Relaxed structures from a DFT study of the aqueous oxidation of the Ge-Si bond of Ge(SiH3)(OH)2-SiH3 (a cluster model of SiGe) by H2O2; 2 further explicit waters, multistep oxidation

They can include metastable forms and fragments. Learned potentials proposed many of the starting structures.

The reactants' complex (1 Ge, 14 H, 6 O and 2 Si atoms, singlet), relaxed in B3LYP-D4 in a continuum of water:
23
pbc="F F F"
O -0.63 0.316 -1.504
Ge 0.96 0.486 -0.579
O 0.824 -0.679 0.82
Si 0.829 2.75 0.218
Si 2.773 -0.385 -1.894
O -2.673 0.044 0.209
O -3.11 -1.294 -0.106
O -0.895 -2.754 0.334
O -1.148 0.163 2.517
H -0.666 -0.485 -2.052
H 0.214 -0.33 1.52
H -0.536 2.984 0.751
H 1.1 3.675 -0.909
H 1.837 2.947 1.288
H 2.48 -1.8 -2.229
H 4.018 -0.294 -1.094
H 2.905 0.418 -3.134
H -1.962 0.216 -0.474
H -0.909 -3.293 1.139
H -2.314 -1.858 0.121
H -0.201 -2.065 0.496
H -1.785 0.149 1.764
H -1.111 1.089 2.799

The products' complex (1 Ge, 14 H, 6 O and 2 Si atoms, singlet), relaxed in B3LYP-D4 in a continuum of water:
23
pbc="F F F"
O 0.676 -0.97 1.615
Ge 0.192 0.671 1.103
O -1.589 0.853 1.137
Si 1.304 2.367 2.363
Si 0.085 1.752 -1.87
O 0.621 0.74 -0.672
O 1.376 -1.694 -1.805
O -0.462 -2.782 -0.138
O -2.666 -1.154 -0.375
H 0.249 -1.681 1.078
H -2.04 0.142 0.609
H 0.846 2.281 3.768
H 0.945 3.672 1.763
H 2.76 2.117 2.258
H -1.203 1.271 -2.426
H 1.11 1.76 -2.94
H -0.099 3.124 -1.336
H 1.229 -0.822 -1.372
H 2.292 -1.931 -1.591
H 0.217 -2.562 -0.826
H -0.461 -3.746 -0.044
H -1.942 -1.823 -0.313
H -3.442 -1.584 0.015

An intermediate (1 Ge, 14 H, 6 O and 2 Si atoms, singlet), relaxed in B3LYP-D4 in a continuum of water:
23
pbc="F F F"
O 0.109 -1.019 -1.841
Ge 1.221 -0.475 -0.4
O 2.844 -1.146 -0.935
Si 1.411 1.871 -0.894
Si 0.37 -1.57 1.588
O 0.369 1.188 2.159
O -0.546 0.069 2.012
O -2.093 0.133 -1.891
O -2.435 0.958 0.43
H -0.041 -1.979 -1.844
H 2.978 -2.047 -0.602
H 1.823 2.062 -2.312
H 0.106 2.543 -0.683
H 2.435 2.484 -0.012
H -1.032 -2.098 1.633
H 1.017 -2.904 1.14
H 1.187 -1.416 2.829
H 0.692 1.082 3.071
H -1.71 0.607 1.043
H -2.027 0.902 -2.484
H -1.154 -0.374 -1.905
H -3.273 0.636 0.796
H -2.252 0.493 -0.898

An intermediate (1 Ge, 14 H, 6 O and 2 Si atoms, singlet), relaxed in B3LYP-D4 in a continuum of water:
23
pbc="F F F"
O -0.236 -1.593 -1.317
Ge -0.811 -0.349 -0.063
O 0.84 -0.398 1.118
Si -2.086 -1.893 1.346
Si -1.333 2.279 -0.783
O 0.128 1.819 -1.611
O 0.654 2.819 -2.586
O 2.404 1.375 -0.039
O 1.863 -2.801 1.463
H 0.173 -1.136 -2.069
H 1.545 0.217 0.747
H -3.415 -2.161 0.73
H -2.323 -1.306 2.694
H -1.392 -3.199 1.525
H -1.325 3.683 -1.357
H -2.643 1.755 -1.247
H -1.325 2.552 0.677
H 1.249 -1.308 1.249
H 0.134 3.622 -2.374
H 3.127 1.001 -0.567
H 1.697 1.594 -0.687
H 1.619 -3.163 2.33
H 1.457 -3.408 0.822
